Relaxed crystal structures

W5Ge3 (I4/mcm), relaxed in r2SCAN:
{"group": "I4/mcm", "cell": {"a": 9.822, "c": 5.012}, "sites": [["W", "4b", 0, 0.5, 0.25], ["W", "16k", 0.075, 0.2303, 0], ["Ge", "4a", 0, 0, 0.25], ["Ge", "8h", 0.1695, 0.6695, 0]]}

Cr5Ge3 (I4/mcm), relaxed in r2SCAN:
{"group": "I4/mcm", "cell": {"a": 9.738, "c": 4.964}, "sites": [["Cr", "4b", 0, 0.5, 0.25], ["Cr", "16k", 0.0761, 0.2319, 0], ["Ge", "4a", 0, 0, 0.25], ["Ge", "8h", 0.1668, 0.6668, 0]]}

Cr5Ge3 (I4/mcm), no spin, relaxed in r2SCAN:
{"group": "I4/mcm", "cell": {"a": 9.233, "c": 4.669}, "sites": [["Cr", "4b", 0, 0.5, 0.25], ["Cr", "16k", 0.0794, 0.2353, 0], ["Ge", "4a", 0, 0, 0.25], ["Ge", "8h", 0.166, 0.666, 0]]}

Nb4ZnGe3 (I4/mcm), relaxed in r2SCAN:
{"group": "I4/mcm", "cell": {"a": 10.176, "c": 5.003}, "sites": [["Zn", "4b", 0, 0.5, 0.25], ["Nb", "16k", 0.0793, 0.2217, 0], ["Ge", "4a", 0, 0, 0.25], ["Ge", "8h", 0.1629, 0.6629, 0]]}

V4ZnGe3 (I4/mcm), relaxed in r2SCAN:
{"group": "I4/mcm", "cell": {"a": 9.711, "c": 4.837}, "sites": [["Zn", "4b", 0, 0.5, 0.25], ["V", "16k", 0.0769, 0.2251, 0], ["Ge", "4a", 0, 0, 0.25], ["Ge", "8h", 0.1682, 0.6682, 0]]}

V4GaGe3 (I4/mcm), relaxed in LDA:
{"group": "I4/mcm", "cell": {"a": 9.485, "c": 4.735}, "sites": [["Ga", "4b", 0, 0.5, 0.25], ["V", "16k", 0.0734, 0.2309, 0], ["Ge", "4a", 0, 0, 0.25], ["Ge", "8h", 0.1752, 0.6752, 0]]}

V4ZnGe2Si (I4/mcm), relaxed in r2SCAN:
{"group": "I4/mcm", "cell": {"a": 9.649, "c": 4.745}, "sites": [["Zn", "4b", 0, 0.5, 0.25], ["V", "16k", 0.0757, 0.2186, 0], ["Si", "4a", 0, 0, 0.25], ["Ge", "8h", 0.1681, 0.6681, 0]]}

V4GaGe2Si (I4/mcm), relaxed in r2SCAN:
{"group": "I4/mcm", "cell": {"a": 9.659, "c": 4.772}, "sites": [["Ga", "4b", 0, 0.5, 0.25], ["V", "16k", 0.0723, 0.2215, 0], ["Si", "4a", 0, 0, 0.25], ["Ge", "8h", 0.1739, 0.6739, 0]]}

V4CuGe3 (I4/mcm), relaxed in LDA:
{"group": "I4/mcm", "cell": {"a": 9.369, "c": 4.688}, "sites": [["Cu", "4b", 0, 0.5, 0.25], ["V", "16k", 0.0823, 0.2231, 0], ["Ge", "4a", 0, 0, 0.25], ["Ge", "8h", 0.1601, 0.6601, 0]]}

VCr4Ge3 (I4/mcm), relaxed in LDA:
{"group": "I4/mcm", "cell": {"a": 9.169, "c": 4.624}, "sites": [["V", "4b", 0, 0.5, 0.25], ["Cr", "16k", 0.0754, 0.2341, 0], ["Ge", "4a", 0, 0, 0.25], ["Ge", "8h", 0.1698, 0.6698, 0]]}

TiCr4Ge3 (I4/mcm), relaxed in LDA:
{"group": "I4/mcm", "cell": {"a": 9.228, "c": 4.683}, "sites": [["Ti", "4b", 0, 0.5, 0.25], ["Cr", "16k", 0.0711, 0.2307, 0], ["Ge", "4a", 0, 0, 0.25], ["Ge", "8h", 0.1737, 0.6737, 0]]}

V4CuGe2As (I4/mcm), relaxed in r2SCAN:
{"group": "I4/mcm", "cell": {"a": 9.608, "c": 4.839}, "sites": [["Cu", "4b", 0, 0.5, 0.25], ["V", "16k", 0.0812, 0.2228, 0], ["As", "4a", 0, 0, 0.25], ["Ge", "8h", 0.1607, 0.6607, 0]]}

Nb5Ge2B (I4/mcm), relaxed in r2SCAN:
{"group": "I4/mcm", "cell": {"a": 10.018, "c": 4.956}, "sites": [["Nb", "4b", 0, 0.5, 0.25], ["Nb", "16k", 0.0719, 0.2029, 0], ["B", "4a", 0, 0, 0.25], ["Ge", "8h", 0.1663, 0.6663, 0]]}
